Relaxed surfaces of CdHg3Te4K4Rb4 (P4mm)

Miller indices refer to the conventional cell with roughly a = 8.4 Å, c = 8.3 Å. A slab's termination, or an adsorbate's site, needn't be the most stable one. Unless it was free, the lattice is the bulk crystal's, which may come from another functional.

A (111) slab (3 Cd, 9 Hg, 12 K, 12 Rb and 12 Te atoms), relaxed in r2SCAN+rVV10 with the first 20 atoms held:
48
Lattice="11.797 0 0 5.8269 10.2575 0 0 0 30.2905" pbc="T T F"
Hg 6.35 0.262 12.689
Hg 3.364 5.391 12.689
Hg 9.159 5.331 12.776
Cd 0.085 0.049 12.993
Rb 3.249 1.891 13.928
K 9.138 1.991 13.991
K 6.245 6.963 13.991
Rb 12.137 7.064 14.051
Te 15.268 8.886 15.014
Te 6.255 3.641 15.18
Te 12.02 3.563 15.291
Te 9.035 8.692 15.291
K 9.138 5.319 16.33
Rb 6.31 0.152 16.402
Rb 3.249 5.411 16.402
K 0.418 0.243 16.477
Hg 9.335 2 17.515
Hg 6.35 7.129 17.515
Hg 3.332 1.939 17.601
Cd 11.882 6.915 17.818
Cd 5.81 3.381 8.021
Hg 15.002 8.731 8.084
Rb 9.023 5.252 9.035
K 6.236 0.075 9.148
K 3.146 5.385 9.148
Rb 0.366 0.213 9.213
Te 3.471 2.02 10.177
Te 12.077 7.029 10.326
Te 9.046 1.808 10.448
Te 6.04 6.973 10.448
K 14.955 8.704 11.549
K 6.242 3.633 11.621
Rb 12.138 3.556 11.595
Rb 9.087 8.798 11.595
K 12.223 3.58 18.794
Rb 6.295 3.664 18.835
Rb 15.056 8.763 18.76
K 9.15 8.86 18.794
Te 9.407 5.475 19.887
Te 0.466 0.271 20.023
Te 6.195 0.188 20.147
Te 3.224 5.293 20.147
K 3.353 1.951 21.215
Rb 9.247 1.971 21.251
Rb 6.282 7.067 21.251
K 12.233 7.12 21.321
Hg 12.305 3.74 22.266
Hg 9.33 8.852 22.266

A (111) slab (3 Cd, 9 Hg, 12 K, 12 Rb and 12 Te atoms), relaxed in r2SCAN+rVV10 with the first 20 atoms held:
48
Lattice="11.797 0 0 5.8269 10.2575 0 0 0 30.3766" pbc="T T F"
Hg 12.176 3.654 12.776
Hg 9.191 8.783 12.776
Hg 14.986 8.722 12.862
Cd 5.912 3.441 13.079
Rb 9.076 5.282 14.014
K 6.245 0.096 14.077
Rb 0.34 0.198 14.137
K 3.168 5.382 14.077
Te 3.471 2.02 15.1
Te 12.082 7.032 15.266
Te 9.035 1.825 15.377
Te 6.05 6.954 15.377
K 14.965 8.71 16.416
Rb 12.137 3.544 16.488
Rb 9.076 8.803 16.488
K 6.245 3.635 16.563
Hg 6.35 0.262 17.601
Hg 3.364 5.391 17.601
Hg 9.159 5.331 17.687
Cd 0.085 0.049 17.904
Hg 9.231 1.854 8.138
Cd 11.576 6.745 8.059
Hg 3.237 1.836 8.153
Rb 14.823 8.589 9.096
K 12.138 3.498 9.235
K 8.96 8.769 9.237
Rb 6.192 3.608 9.275
Te 9.303 5.388 10.254
Te 0.249 0.175 10.394
Te 6.041 0.108 10.531
Te 3.103 5.197 10.563
K 3.154 1.83 11.632
Rb 9.079 1.93 11.723
Rb 6.172 6.951 11.68
K 12.07 7.022 11.696
Rb 3.253 1.894 18.847
K 9.163 1.999 18.932
K 6.246 6.968 18.878
Rb 12.114 7.057 18.917
Te 15.222 8.862 19.971
Te 6.278 3.657 20.104
Te 12.056 3.604 20.212
Te 9.027 8.677 20.262
Rb 6.274 0.201 21.288
K 9.182 5.284 21.282
Rb 3.296 5.378 21.333
K 0.376 0.301 21.383
Hg 6.38 7.172 22.347

A (221) slab (4 Cd, 12 Hg, 16 K, 16 Rb and 16 Te atoms), relaxed in r2SCAN+rVV10 with the first 28 atoms held:
64
Lattice="11.8684 0 0 5.9342 17.6118 0 0 0 27.1454" pbc="T T F"
Hg 11.868 5.533 11.509
Cd 5.934 5.885 11.634
Te 8.901 14.506 11.568
Te 14.835 14.506 11.568
K 5.934 16.336 12.127
K 2.876 7.499 12.212
K 8.992 7.499 12.212
K 11.868 16.275 12.298
Te 5.934 9.154 12.804
Hg 2.967 0.491 12.856
Hg 8.901 0.491 12.856
Te 11.868 9.423 12.901
Rb 5.934 2.62 13.537
Rb 8.826 11.401 13.608
Rb 14.911 11.401 13.608
Rb 11.868 2.569 13.679
Hg 11.868 13.34 14.302
Te 2.967 4.7 14.362
Te 8.901 4.7 14.362
Cd 5.934 13.691 14.428
K 11.868 6.53 14.92
K 8.992 15.306 15.006
K 14.745 15.306 15.006
K 5.934 6.469 15.091
Hg 2.967 8.298 15.649
Hg 8.901 8.298 15.649
Te 5.934 16.961 15.598
Te 11.868 17.23 15.694
Rb 11.868 4.544 7.962
Rb 5.934 4.497 8.107
Cd 11.868 15.783 8.645
Hg 5.934 15.38 8.785
Te 2.949 6.582 8.883
Te 8.919 6.582 8.883
K 5.934 8.336 9.214
K 11.868 8.319 9.401
K 8.811 17.296 9.403
K 14.926 17.296 9.403
Te 5.934 1.325 9.995
Te 11.868 1.559 10.084
Hg 8.877 10.144 10.056
Hg 14.859 10.144 10.056
Rb 11.868 12.554 10.671
Rb 3.033 3.539 10.88
Rb 8.835 3.539 10.88
Rb 5.934 12.439 10.903
Rb 5.934 10.51 16.273
Rb 2.787 1.524 16.441
Rb 9.081 1.524 16.441
Rb 11.868 10.428 16.391
Hg 5.934 3.428 16.987
Te 8.93 12.546 17.185
Te 14.806 12.546 17.185
Cd 11.868 4.206 17.657
K 11.868 14.361 17.779
K 3.171 5.665 17.859
K 8.697 5.665 17.859
K 5.934 14.268 17.911
Te 11.868 7.278 18.317
Te 5.934 7.609 18.371
Hg 8.884 16.075 18.413
Hg 14.853 16.075 18.413
Rb 8.917 9.498 19.188
Rb 14.82 9.498 19.188

A (212) slab (4 Cd, 12 Hg, 16 K, 16 Rb and 16 Te atoms), relaxed in r2SCAN+rVV10 with the first 26 atoms held:
64
Lattice="11.797 0 0 5.8269 17.7905 0 0 0 28.0704" pbc="T T F"
Hg 3.189 3.05 11.873
Te 6.112 11.948 11.864
Te 11.877 11.903 11.991
K 8.995 13.875 12.515
K 12.072 4.95 12.6
Rb 6.167 5.064 12.63
Rb 14.903 13.984 12.56
Te 9.298 7.079 13.063
Hg 6.206 15.938 13.165
Te 3.065 6.967 13.383
Cd 11.739 15.816 13.515
Rb 9.076 0.051 13.915
K 3.168 0.164 13.949
Rb 6.167 8.922 13.986
K 12.072 9.03 14.034
Te 12.082 2.075 14.646
Hg 9.191 11.002 14.556
Hg 14.986 10.967 14.655
Te 6.05 2.03 14.774
K 3.168 4.002 15.297
Rb 9.076 4.111 15.342
K 12.072 12.867 15.382
Rb 6.167 12.981 15.413
Te 9.298 14.997 15.845
Hg 12.176 6.066 15.947
Te 14.862 14.884 16.165
Cd 17.461 17.725 7.846
Rb 3.079 1.874 8.303
K 8.904 2.085 8.362
Te 6.064 3.985 9.214
Hg 9.021 12.981 9.172
Te 11.849 3.777 9.324
Rb 2.991 5.862 9.629
K 9.048 5.777 9.664
K 6.077 14.8 9.772
Rb 12.033 14.923 9.821
Te 15.103 16.914 10.285
Hg 6.119 7.796 10.384
Te 8.924 16.756 10.59
Cd 11.782 7.924 10.691
Rb 14.904 10.034 11.146
K 8.977 10.087 11.176
Rb 6.172 0.989 11.255
K 12.085 0.999 11.275
Hg 9.238 3.011 11.766
Cd 5.859 6.029 16.265
Rb 9.082 8.015 16.665
K 3.157 8.174 16.671
Rb 6.15 16.781 16.719
K 12.087 16.876 16.795
Hg 3.37 1.168 17.285
Hg 9.155 1.233 17.417
Te 12.105 10.076 17.437
Te 6.057 10.009 17.574
Rb 9.098 12.006 18.165
K 15.01 11.974 18.157
K 6.238 3.231 18.263
Rb 12.19 3.265 18.256
Te 3.446 5.292 18.537
Hg 12.159 13.947 18.69
Te 9.121 5.09 18.817
K 6.338 7.092 19.593
Rb 12.107 7.121 19.575
Hg 3.428 8.995 20.031

A (110) slab (2 Cd, 6 Hg, 8 K, 8 Rb and 8 Te atoms), relaxed in r2SCAN+rVV10 with the first 16 atoms held:
32
Lattice="8.291 0 0 0 11.8684 0 0 0 24.8921" pbc="T T F"
K 1.798 0 10.826
Rb 5.941 5.934 10.842
Hg 3.707 2.967 10.917
Te 8.177 2.967 10.917
Hg 3.707 8.901 10.917
Te 8.177 8.901 10.917
Rb 5.941 0 10.993
K 1.798 5.934 11.008
Cd 0.083 0 13.884
Te 3.556 0 13.884
Rb 5.941 2.892 13.884
K 1.798 3.058 13.884
Te 3.841 5.934 13.884
Hg 8.001 5.934 13.884
K 1.798 8.81 13.884
Rb 5.941 8.977 13.884
Cd 0.413 5.934 7.653
Hg 7.484 0 7.798
K 1.858 2.647 7.943
Rb 5.864 3.265 7.872
Rb 5.864 8.603 7.872
K 1.858 9.222 7.943
Te 4.091 0 8.044
Te 3.411 5.934 8.044
Te 8.226 2.985 16.738
Te 8.226 8.883 16.738
Rb 6.028 0 16.79
Hg 3.542 2.936 16.827
K 1.701 5.934 16.79
Hg 3.542 8.932 16.827
K 1.652 0 16.985
Rb 6.033 5.934 16.955

A (201) slab (3 Cd, 9 Hg, 12 K, 12 Rb and 12 Te atoms), relaxed in r2SCAN+rVV10 with the first 20 atoms held:
48
Lattice="8.3922 0 0 0 18.5847 0 0 0 27.2463" pbc="T T F"
K 2.162 6.188 11.694
K 6.23 6.188 11.694
K 2.162 15.423 11.809
K 6.23 15.423 11.809
Hg 4.196 12.641 12.68
Te 4.196 3.507 12.76
Cd 0 3.682 12.849
Te 0 12.799 12.76
Rb 2.045 0.588 13.575
Rb 6.347 0.588 13.575
Rb 2.045 9.832 13.67
Rb 6.347 9.832 13.67
Te 0 6.78 14.417
Hg 4.196 6.916 14.486
Hg 0 16.208 14.486
Te 4.196 16.328 14.546
K 2.162 13.586 15.438
K 6.23 13.586 15.438
K 2.162 4.236 15.552
K 6.23 4.236 15.552
Cd 1.49 14.81 8.04
K 5.706 7.278 8.075
K 6.832 16.464 8.081
Hg 2.829 5.537 8.173
Te 8.274 5.27 9.138
Te 4.254 14.489 9.179
Hg 0.255 8.507 9.611
Hg 3.82 17.836 9.617
Rb 1.967 2.376 9.94
Rb 2.126 11.624 9.866
Rb 6.434 11.677 9.859
Rb 6.251 2.335 9.952
Te 0.017 18.023 10.712
Te 4.229 8.897 10.783
Te 0.018 1.605 16.54
Te 4.262 10.906 16.522
Rb 1.992 8.08 17.322
Rb 6.222 7.99 17.36
Rb 2.152 17.309 17.385
Rb 6.385 17.372 17.352
Cd 7.857 11.264 17.758
Hg 4.567 1.903 17.867
Te 8.388 14.364 18.03
Te 4.069 5.216 18.154
Hg 5.303 14.249 18.842
Hg 7.016 4.827 19.126
K 2.532 12.35 19.135
K 1.543 3.173 19.206

A (102) slab (3 Cd, 9 Hg, 12 K, 12 Rb and 12 Te atoms), relaxed in r2SCAN+rVV10 with the first 20 atoms held:
48
Lattice="8.3922 0 0 0 18.7205 0 0 0 27.1006" pbc="T T F"
K 2.162 6.407 11.667
K 6.23 6.407 11.667
Rb 2.045 15.661 11.717
Rb 6.347 15.661 11.717
Hg 0 9.076 12.478
Te 4.196 9.135 12.598
Hg 4.196 18.502 12.611
Te 0 18.58 12.769
Rb 2.045 11.994 13.528
Rb 6.347 11.994 13.528
K 2.162 2.529 13.582
K 6.23 2.529 13.582
Te 0 5.247 14.2
Hg 4.196 5.314 14.337
Te 4.196 14.818 14.628
Cd 0 14.905 14.804
Rb 2.045 8.136 15.434
Rb 6.347 8.136 15.434
K 2.162 17.603 15.384
K 6.23 17.603 15.384
Rb 5.865 5.149 7.943
Hg 2.632 6.577 7.953
K 6.769 14.551 7.986
Hg 1.285 16.305 8.166
Cd 0.957 4.155 8.967
Te 4.278 16.665 9.031
Te 8.273 7.499 9.191
Hg 3.738 13.255 9.373
Rb 2.161 0.774 9.807
Rb 6.407 0.813 9.819
K 2.042 10.137 9.811
K 6.236 10.241 9.896
Te 0.034 12.844 10.502
Te 4.172 3.61 10.807
Te 4.187 1.587 16.37
Te 0.004 11.004 16.532
Rb 1.976 4.372 17.221
Rb 6.229 4.376 17.212
K 2.193 13.631 17.268
K 6.332 13.651 17.31
Hg 7.936 1.155 17.546
Hg 4.578 10.597 17.758
Te 0.086 16.398 17.811
Te 4.095 7.2 18.177
Hg 5.564 16.835 18.902
Cd 6.875 7.497 19.18
K 1.506 9.278 19.15
Rb 2.564 18.619 19.151

A (101) slab (2 Cd, 6 Hg, 8 K, 8 Rb and 8 Te atoms), relaxed in r2SCAN+rVV10 with the first 16 atoms held:
32
Lattice="8.3922 0 0 0 11.797 0 0 0 24.978" pbc="T T F"
Te 0 8.326 10.791
Hg 4.196 8.433 10.899
Hg 4.196 2.638 11.004
Te 0 2.762 11.13
K 2.162 5.552 11.06
K 6.23 5.552 11.06
Rb 2.045 11.457 11.051
Rb 6.347 11.457 11.051
Hg 0 5.447 13.848
K 2.162 2.659 13.919
K 6.23 2.659 13.919
Te 4.196 5.542 13.943
Rb 2.045 8.548 13.925
Rb 6.347 8.548 13.925
Te 4.196 11.574 14.079
Cd 0 11.712 14.219
Rb 2.171 2.733 7.987
Rb 6.221 2.733 7.987
K 2.263 8.59 7.99
K 6.129 8.59 7.99
Hg 0 11.443 8.07
Te 4.196 11.496 8.173
Te 4.196 5.729 8.321
Cd 0 5.813 8.264
Te 0 2.381 16.593
Hg 4.196 2.435 16.732
Hg 4.196 8.478 16.798
Te 0 8.519 16.908
Rb 1.978 5.47 16.951
Rb 6.414 5.47 16.951
K 2.011 11.355 17.004
K 6.382 11.355 17.004

A (210) slab (3 Cd, 9 Hg, 12 K, 12 Rb and 12 Te atoms), relaxed in r2SCAN+rVV10 with the first 20 atoms held:
48
Lattice="8.291 0 0 0 18.7655 0 0 0 27.1067" pbc="T T F"
Rb 5.941 2.839 11.608
K 1.798 12.111 11.651
Rb 5.941 12.269 11.703
K 1.798 2.786 11.765
Hg 3.707 5.63 12.618
Te 8.177 5.63 12.618
Cd 0.083 15.012 12.618
Te 3.556 15.012 12.618
K 1.798 8.473 13.47
Rb 5.941 17.756 13.532
Rb 5.941 8.421 13.627
K 1.798 17.913 13.585
Te 3.841 1.877 14.494
Hg 8.001 1.877 14.494
Hg 3.707 11.259 14.494
Te 8.177 11.259 14.494
K 1.798 4.605 15.404
Rb 5.941 14.098 15.361
Rb 5.941 4.763 15.456
K 1.798 14.045 15.519
Rb 6.185 1.605 7.883
K 2.37 11.053 8.031
Hg 5.296 12.744 8.023
Cd 0.737 3.777 8.337
Te 8.193 13.214 9.032
Te 3.619 3.834 9.063
Hg 7.626 9.795 9.424
Hg 3.199 0.35 9.49
Rb 5.98 6.505 9.696
K 1.768 16.003 9.715
K 1.796 6.774 9.903
Rb 5.941 16.008 9.911
Te 8.173 0.039 10.631
Te 3.892 9.391 10.698
Te 8.066 16.908 16.436
Te 3.596 7.436 16.518
K 1.809 0.809 17.176
Rb 5.965 10.181 17.285
K 1.795 10.339 17.334
Rb 5.959 1.036 17.464
Cd 0.552 7.088 17.767
Hg 4.386 16.497 17.77
Te 8.265 3.758 18.081
Te 3.798 13.052 18.067
Hg 3.094 3.719 18.548
Hg 6.75 13.506 18.959
K 1.351 15.242 19.079
Rb 5.702 5.977 19.243

A (110) slab (4 Cd, 12 Hg, 16 K, 16 Rb and 16 Te atoms), relaxed in r2SCAN+rVV10 with the first 16 atoms held:
64
Lattice="11.8684 0 0 0 16.582 0 0 0 27.7684" pbc="T T F"
Hg 0 0.29 13.884
Rb 3.043 2.35 13.884
Rb 8.826 2.35 13.884
Te 0 4.45 13.884
Te 5.934 4.735 13.884
K 2.876 6.493 13.884
K 8.992 6.493 13.884
Cd 5.934 8.208 13.884
Hg 0 8.581 13.884
Rb 3.043 10.641 13.884
Rb 8.826 10.641 13.884
Te 0 12.741 13.884
Te 5.934 13.026 13.884
K 2.876 14.784 13.884
K 8.992 14.784 13.884
Cd 5.934 16.499 13.884
Rb 2.915 2.381 7.864
Rb 8.953 2.381 7.864
Cd 0 0.002 8.007
Hg 5.934 0.449 8.009
K 2.966 6.454 8.003
K 8.902 6.454 8.003
Te 5.934 4.426 8.112
Te 0 4.546 8.127
K 5.934 6.484 10.846
Rb 0 10.523 10.801
K 5.934 14.924 10.799
Te 2.932 0.086 10.856
Te 8.936 0.086 10.856
Hg 2.965 4.532 10.895
Hg 8.903 4.532 10.895
Rb 5.934 10.524 10.947
Hg 2.999 12.981 10.939
Hg 8.87 12.981 10.939
Rb 0 2.354 10.957
K 0 6.476 10.974
Te 2.962 8.401 10.955
Te 8.907 8.401 10.955
Rb 5.934 2.364 11.068
K 0 14.851 11.069
K 0 6.56 16.7
Rb 5.934 10.655 16.701
Te 2.962 0.11 16.813
Te 8.907 0.11 16.813
Rb 5.934 2.233 16.821
Hg 2.999 4.69 16.829
Hg 8.87 4.69 16.829
Rb 0 10.645 16.812
K 0 14.767 16.794
Te 2.932 8.377 16.912
Te 8.936 8.377 16.912
Hg 2.965 12.823 16.873
Hg 8.903 12.823 16.873
K 5.934 14.775 16.922
Rb 0 2.232 16.967
K 5.934 6.633 16.97
Te 0 12.837 19.642
Te 5.934 12.717 19.656
Cd 0 8.293 19.761
Hg 5.934 8.74 19.759
K 2.966 14.745 19.765
K 8.902 14.745 19.765
Rb 2.915 10.672 19.904
Rb 8.953 10.672 19.904
